Relaxed structures: Nb3Pd on amorphous SiO2

The learned potential PET-MAD made the oxide and the electrode by melting and quenching. DFT then relaxed the atoms toward forces of 0.1 eV/Å.

A periodic stack of oxide and electrode (Nb53O68Pd18Si34), relaxed in r2SCAN:
173
Lattice="10.5 0 0 0 10.5 0 0 0 25.002" pbc="T T T"
Si 6.729 5.582 0.283
O 9.045 3.359 0.387
Si 3.883 6.57 0.559
O 3.011 5.202 0.749
O 5.537 10.338 0.651
O 8.08 0.041 0.758
Si 4.185 0.752 0.869
O 5.396 6.196 0.887
O 0.678 6.214 1.037
Si 0.367 7.802 0.959
O 9.251 7.902 1.044
O 2.97 10.224 1.12
O 0.957 3.536 1.321
O 7.833 5.62 1.476
Si 1.62 5.014 1.551
Si 9.939 3.056 1.696
O 3.436 7.648 1.656
O 9.787 1.483 2.148
O 4.187 1.838 2.083
Si 8.447 6.975 2.104
O 1.131 8.661 2.112
Si 8.331 0.703 2.222
Si 2.728 9.008 2.153
O 7.312 1.926 2.528
O 7.213 7.789 2.74
O 9.41 4.034 2.877
O 1.8 5.132 3.156
O 5.62 3.783 3.269
O 9.55 6.775 3.274
O 8.072 10.139 3.441
Si 4.431 2.622 3.489
O 3.4 9.495 3.533
Si 6.739 2.692 3.833
Si 7.298 8.796 3.995
O 3.055 3.106 4.197
O 5.5 1.769 4.465
Si 9.392 3.987 4.488
Si 1.864 4.196 4.47
O 5.8 8.862 4.571
O 8.004 3.139 4.784
O 0.413 3.467 4.821
Si 9.626 7.006 4.878
Si 4.154 8.899 4.863
O 3.353 7.479 5.081
O 8.378 8.128 5.135
O 9.166 5.425 5.312
O 0.628 7.371 5.3
O 2.065 5.222 5.715
Si 2.108 6.955 6.082
O 3.985 9.88 6.104
Pd 4.257 5.095 7.249
Pd 5.171 2.322 7.332
Pd 7.926 2.961 7.449
Pd 2.364 1.504 7.548
Nb 8.383 5.693 7.503
Pd 9.925 0.798 7.555
Nb 7.961 8.213 7.561
Pd 7.125 0.275 7.68
Nb 1.245 4.718 7.908
Nb 4.028 9.762 8.083
Pd 5.709 7.16 8.327
Nb 2.956 7.249 8.572
Nb 6.263 4.487 8.819
Nb 1.424 9.721 8.808
Nb 3.283 3.443 9.036
Nb 10.285 7.206 9.021
Nb 0.413 2.395 9.383
Nb 9.232 9.616 9.572
Nb 5.391 1.341 9.692
Nb 8.156 1.72 9.702
Nb 9.176 4.522 9.905
Nb 6.485 9.289 10.061
Nb 1.876 5.538 10.25
Nb 7.671 6.78 10.258
Nb 2.644 1.021 10.468
Nb 3.889 8.881 10.822
Pd 4.917 6.05 10.894
Nb 6.494 3.55 11.243
Nb 1.312 8.698 11.458
Nb 10.442 0.752 11.64
Nb 3.859 3.411 11.778
Nb 1.249 3.43 11.959
Nb 10.245 6.178 12.047
Nb 7.635 0.527 12.131
Nb 9.001 8.548 12.16
Nb 9.125 3.144 12.405
Nb 4.927 0.538 12.478
Pd 6.258 8.066 12.558
Nb 7.693 5.601 12.72
Nb 2.604 6.029 12.698
Nb 2.316 0.471 13.229
Nb 6.236 2.674 13.742
Nb 5.118 5.415 13.709
Nb 3.81 8.39 13.711
Nb 1.036 7.898 14.23
Pd 0.503 2.21 14.408
Nb 3.121 3.299 14.403
Nb 9.995 10.116 14.363
Nb 0.259 4.915 14.455
Nb 6.878 9.878 14.543
Nb 8.784 7.453 14.736
Nb 8.401 1.677 14.996
Nb 7.638 4.698 15.119
Nb 4.376 0.265 15.318
Nb 2.844 6.053 15.547
Nb 5.798 7.429 15.601
Pd 1.804 0.407 15.938
Pd 6.277 1.941 16.395
Nb 4.979 4.506 16.357
Pd 3.162 8.591 16.441
Nb 1.64 3.586 16.53
Pd 9.452 3.699 16.715
Nb 10.292 6.322 16.699
Nb 0.437 8.816 16.76
Nb 8.266 9.497 16.947
Pd 3.7 2.16 17.1
Nb 9.852 1.093 17.152
Pd 7.524 6.249 17.181
Pd 5.669 9.537 17.394
Nb 4.709 6.947 17.92
Pd 2.148 6.261 17.976
O 8.258 0.585 18.511
O 9.687 2.306 19.418
Si 6.395 9.002 19.586
Si 8.191 1.635 19.732
O 1.932 2.379 19.718
O 7.16 2.897 19.779
O 5.98 7.343 19.761
O 4.568 2.797 19.877
O 1.502 6.234 20.298
Si 0.451 2.488 20.385
Si 5.877 3.438 20.597
O 5.68 5.044 20.626
Si 3.213 2.608 20.716
O 7.774 8.889 20.657
O 5.732 10.027 20.798
O 0.306 3.946 21.107
Si 6.294 6.463 21.116
O 7.992 0.934 21.194
O 0.391 1.263 21.409
Si 1.543 4.949 21.375
O 2.87 4.029 21.461
O 3.253 7.779 21.526
O 7.786 6.078 21.634
Si 1.738 7.281 21.565
Si 7.171 10.079 21.622
O 3.421 1.423 21.782
O 0.823 8.562 21.861
O 5.793 2.983 22.161
O 5.614 7.366 22.291
O 1.516 6.012 22.624
Si 4.229 8.055 22.784
O 8.211 3.143 22.902
Si 0.397 1.045 22.993
O 9.203 7.789 23.005
Si 8.506 6.365 23.066
O 4.115 9.648 23.104
Si 3.353 0.587 23.157
Si 10.419 8.789 23.203
O 7.037 9.934 23.26
O 9.872 10.321 23.299
O 1.785 0.41 23.48
Si 6.706 3.026 23.483
O 9.555 5.181 23.512
O 0.153 2.528 23.614
Si 9.439 3.59 23.836
O 3.764 7.22 24.087
O 7.352 6.549 24.166
O 3.921 1.445 24.418
O 6.625 1.714 24.358
O 6.369 4.207 24.527
O 0.783 8.389 24.511
Si 6.838 0.177 24.715

A periodic stack of oxide and electrode (Nb53O68Pd18Si34), relaxed in r2SCAN:
173
Lattice="10.5 0 0 0 10.5 0 0 0 26.8546" pbc="T T T"
Si 7.543 8.812 0.078
O 6.875 7.35 0.246
O 2.223 7.492 0.213
O 5.313 5.184 0.438
Si 3.534 8.373 0.573
Si 5.236 3.593 0.702
O 6.749 3.075 0.912
O 9.364 3.855 0.935
Si 0.287 4.634 1.078
Si 5.861 6.514 1.172
O 1.582 3.686 1.308
O 4.578 7.471 1.427
O 7.743 9.537 1.501
O 3.184 9.652 1.488
Si 8.153 3.087 1.703
O 8.613 1.559 1.843
O 4.219 3.326 1.945
Si 2.664 3.046 2.324
O 2.342 1.465 2.369
O 0.128 5.596 2.36
Si 8.443 0.098 2.479
O 6.676 6.084 2.512
Si 2.886 0.012 2.805
O 9.93 10.09 2.826
O 7.831 3.776 3.15
O 4.199 0.252 3.737
Si 7.406 5.244 3.694
O 1.845 9.698 3.738
O 7.534 0.227 3.804
O 2.486 3.714 3.783
Si 10.344 6.172 3.831
O 0.085 7.744 3.787
Si 0.296 9.309 3.932
O 8.783 5.92 4.234
O 5.157 7.542 4.508
O 0.451 1.763 4.921
O 6.287 5.156 4.901
O 0.939 5.562 4.866
Si 2.233 4.623 5.083
Si 4.31 0.486 5.34
Si 5.069 6.124 5.345
Si 7.195 0.291 5.37
O 3.619 5.441 5.393
O 10.295 9.731 5.423
O 5.802 1.108 5.608
Si 5.475 8.448 5.848
Si 10.091 0.752 5.93
O 3.056 1.339 5.867
O 6.892 9.239 5.853
O 8.489 0.972 6.111
Si 1.61 2.027 6.103
O 4.297 9.525 6.086
O 1.888 3.603 6.307
O 5.388 7.031 6.773
O 0.63 1.175 7.168
Pd 0.077 7.945 8.438
Pd 2.789 8.693 8.755
Pd 7.841 9.41 8.778
Nb 4.925 7.15 8.998
Pd 9.17 1.466 9.107
Pd 7.898 6.706 9.112
Pd 3.128 0.824 9.367
Pd 8.309 3.94 9.521
Pd 2.916 5.385 9.493
Pd 6.274 1.969 9.587
Pd 1.26 3.013 9.629
Nb 5.342 9.934 9.659
Nb 10.44 5.586 9.902
Nb 0.714 10.412 10.02
Nb 3.845 3.058 10.31
Nb 5.836 5.165 10.326
Nb 9.377 8.312 10.708
Nb 1.634 7.48 10.759
Nb 8.101 0.197 11.076
Nb 6.344 8.035 11.185
Nb 9.965 2.513 11.543
Nb 3.409 9.293 11.513
Nb 8.361 5.659 11.742
Nb 6.948 3.094 11.831
Nb 2.236 1.48 11.988
Nb 1.4 4.553 11.983
Nb 3.957 6.263 12.025
Nb 5.564 0.547 12.379
Nb 0.513 9.882 12.674
Pd 4.195 3.548 12.8
Nb 10.361 6.798 12.933
Nb 6.248 5.786 13.337
Nb 8.037 8.834 13.289
Nb 8.535 1.325 13.464
Nb 2.334 7.523 13.676
Nb 5.067 8.408 13.924
Nb 8.916 4.08 14.005
Pd 0.732 2 14.179
Nb 3.484 0.188 14.271
Nb 6.256 2.887 14.432
Nb 1.317 4.761 14.592
Nb 4.097 5.434 15.048
Nb 8.193 6.665 15.029
Nb 6.678 0.146 15.102
Pd 9.697 10.242 15.243
Nb 3.358 2.768 15.316
Nb 0.13 7.681 15.527
Nb 2.914 8.292 16.199
Nb 1.524 0.334 16.323
Nb 8.807 2.217 16.254
Nb 6.875 4.664 16.487
Nb 5.512 7.209 16.507
Pd 9.703 4.895 16.569
Pd 0.983 2.971 16.822
Nb 1.92 5.776 16.848
Nb 7.966 9.026 16.846
Nb 4.737 10.127 16.849
Nb 5.762 2.207 16.968
Pd 4.181 4.54 17.667
Nb 8.533 6.782 17.958
Nb 3.132 2.012 18.134
Nb 0.415 8.474 18.095
Nb 10.224 0.618 18.168
Pd 3.619 7.181 18.583
Nb 7.34 0.799 18.667
Nb 8.257 3.323 18.672
Nb 6.012 8.721 18.776
Nb 2.802 9.774 18.769
Pd 6.229 5.974 18.892
O 10.027 6.873 19.383
Nb 5.672 3.43 19.564
Nb 4.89 0.899 19.709
O 0.903 1.804 20.529
O 0.556 4.624 20.452
Si 1.212 8.583 20.599
Si 0.016 6.14 20.756
O 9.136 3.027 20.98
O 2.341 9.904 21.031
Si 8.066 1.647 21.073
Si 0.229 3.202 21.164
O 1.25 7.06 21.305
O 5.595 4.133 21.412
O 10.353 9.119 21.363
Si 1.824 0.867 21.576
O 9.25 6.048 21.77
O 3.012 1.902 22.012
O 8.907 0.645 22.053
O 7.035 2.156 22.25
O 6.751 7.016 22.325
O 3.893 7.165 22.559
Si 10.009 10.141 22.558
O 0.894 3.284 22.664
Si 6.388 3.557 22.693
O 0.896 0.47 22.846
O 3.158 4.58 22.797
Si 8.04 6.124 22.84
Si 2.486 3.131 23.013
O 7.513 4.636 23.194
Si 5.419 7.333 23.199
Si 3.576 5.91 23.61
O 5.576 8.805 23.843
O 5.406 3.137 23.916
O 9.517 9.387 23.878
O 5.112 6.067 24.233
O 8.595 6.894 24.163
O 2.892 2.571 24.471
O 4.771 0.668 24.742
Si 9.512 8.07 24.793
Si 4.452 2.251 24.852
O 2.556 6.04 24.852
O 0.524 7.568 24.995
Si 5.258 9.691 25.16
Si 1.483 6.647 25.894
O 4.125 8.923 26.027
O 6.609 9.783 26.041
O 8.962 8.541 26.236
O 4.601 2.758 26.359
O 0.586 5.493 26.598

A periodic stack of oxide and electrode (Nb53O68Pd18Si34), relaxed in r2SCAN:
173
Lattice="10.5 0 0 0 10.5 0 0 0 27.808" pbc="T T T"
O 4.521 1.251 0.249
Si 8.951 7.261 0.914
O 7.48 7.932 1.09
O 2.479 0.091 1.231
Si 5.979 8.515 1.195
O 9.975 8.344 1.504
Si 5.087 0.991 1.745
O 9.315 5.893 1.738
O 5.834 10.051 1.804
O 5.225 7.399 2.079
O 0.359 0.064 2.369
O 5.799 2.358 2.36
Si 1.921 0.467 2.74
O 1.398 5.572 2.662
Si 9.96 9.328 2.761
O 3.825 1.284 2.867
O 3.53 3.965 2.871
Si 10.299 5.315 2.909
O 10.098 3.723 3.071
O 8.456 9.786 3.211
Si 4.494 2.76 3.317
O 1.425 1.855 3.511
Si 2.639 5.127 3.625
Si 5.137 6.941 3.593
O 2.526 9.834 3.778
O 3.668 6.353 3.853
O 9.126 1.607 4.134
Si 10.496 2.486 4.052
O 6.278 5.891 4.143
O 0.097 8.648 4.091
O 9.907 6.027 4.311
Si 8.328 0.26 4.516
O 5.402 8.274 4.486
O 6.754 0.437 4.883
O 4.822 2.962 4.867
O 2.085 4.677 5.064
Si 2.816 9.795 5.364
O 4.029 0.374 5.641
O 0.286 2.916 5.579
Si 10.485 9.15 5.63
Si 6.703 5.794 5.718
O 9.144 10.058 5.758
Si 9.742 6.332 5.874
O 3.401 8.415 6.05
Si 5.622 0.37 6.064
O 8.14 6.39 6.11
Si 5.008 8.175 6.059
O 1.34 9.958 6.063
O 6.681 4.244 6.181
Si 5.429 3.199 6.354
Si 1.275 3.982 6.359
O 10.332 7.749 6.443
O 5.585 6.72 6.545
O 0.033 5.201 6.739
O 5.782 9.409 6.816
O 5.875 1.731 6.907
O 4.495 3.945 7.415
Nb 2.71 3.7 8.61
Nb 0.673 5.246 8.854
Pd 8.22 2.575 8.955
Nb 5.685 4.926 8.98
Pd 8.272 6.213 9.142
Pd 3.09 6.518 9.313
Nb 5.621 7.62 9.28
Nb 0.203 8.031 9.499
Pd 7.974 8.986 9.686
Nb 2.689 9.368 9.694
Nb 10.433 0.159 10.094
Pd 5.45 10.415 10.238
Pd 2.613 1.512 10.434
Nb 10.444 2.838 10.496
Nb 5.162 2.672 10.796
Nb 7.986 0.913 11.015
Nb 7.499 3.956 11.065
Nb 2.141 4.18 11.189
Nb 4.571 5.359 11.305
Nb 9.793 5.543 11.309
Nb 6.96 6.799 11.349
Nb 1.653 6.911 11.521
Nb 4.268 8.192 11.615
Nb 9.382 8.483 11.932
Nb 1.503 9.636 12.085
Nb 4.058 0.248 12.517
Pd 6.768 9.272 12.549
Pd 1.046 1.798 12.785
Nb 6.505 1.445 13.101
Nb 3.62 2.835 13.144
Nb 8.899 2.944 13.086
Nb 6.036 4.295 13.529
Nb 0.686 4.458 13.496
Nb 9.527 10.43 13.545
Nb 8.37 5.89 13.611
Nb 3.126 5.589 13.727
Pd 5.597 6.979 13.714
Pd 2.984 8.19 13.91
Nb 0.297 7.454 14.119
Nb 2.031 0.138 14.815
Nb 5.076 9.511 14.836
Nb 7.906 8.358 14.932
Nb 4.86 1.574 15.396
Nb 9.931 1.831 15.434
Pd 7.302 3.052 15.532
Nb 2.06 2.818 15.562
Pd 9.711 4.488 15.686
Pd 4.545 4.22 15.807
Nb 7.625 0.256 15.942
Nb 1.98 5.401 16.247
Nb 7.179 5.996 16.22
Nb 4.706 6.944 16.282
Nb 10.383 9.7 16.535
Nb 10.057 6.874 16.634
Nb 2.326 8.205 16.586
Nb 3.053 0.308 17.346
Nb 5.724 9.308 17.561
Pd 6.013 1.77 17.804
Pd 8.672 2.66 17.84
Nb 0.651 1.406 17.922
Nb 3.347 2.89 18.049
Nb 6.196 4.414 17.967
Nb 0.734 3.998 18.08
Nb 8.573 8.454 18.073
Pd 3.582 5.584 18.384
Pd 8.728 5.46 18.485
Nb 1.063 7.014 18.743
Nb 6.176 6.988 18.795
Nb 7.854 0.316 18.971
Nb 3.607 8.166 19.144
Pd 4.446 0.272 19.492
Si 10.117 8.714 20.411
O 7.347 10.245 20.787
O 10.482 10.285 20.895
O 6.368 7.67 21.094
O 1.02 7.935 21.104
O 3.689 7.835 21.534
O 8.954 8.239 21.522
Si 7.474 8.883 21.606
O 4.827 5.41 21.765
O 2.234 5.717 21.754
Si 5.107 7.016 21.916
Si 2.158 7.309 22.036
O 0.765 1.913 22.15
Si 0.18 0.415 22.356
O 2.992 3.339 22.402
Si 3.442 4.884 22.468
Si 1.595 2.895 23.124
O 7.095 9.167 23.15
O 9.386 0.332 23.401
O 1.083 10.014 23.433
O 5.446 7.221 23.479
O 0.705 4.2 23.559
O 2.062 7.467 23.648
O 3.539 5.344 24.034
Si 6.401 8.261 24.273
O 1.943 2.119 24.5
Si 10.335 10.063 24.534
Si 2.701 6.503 24.814
O 9.6 5.826 24.941
Si 0.346 4.776 25.049
O 7.517 7.465 25.135
O 9.875 8.613 25.102
O 5.42 9.167 25.175
O 1.552 5.707 25.633
Si 9.07 7.251 25.555
O 0.131 0.632 25.738
Si 1.04 1.993 25.842
O 3.537 7.415 25.844
O 0.202 3.41 25.968
Si 4.325 8.758 26.294
O 3.269 9.957 26.567
O 2.067 1.794 27.074
O 9.18 7.048 27.15
Si 3.05 0.648 27.648
O 5.203 8.483 27.609
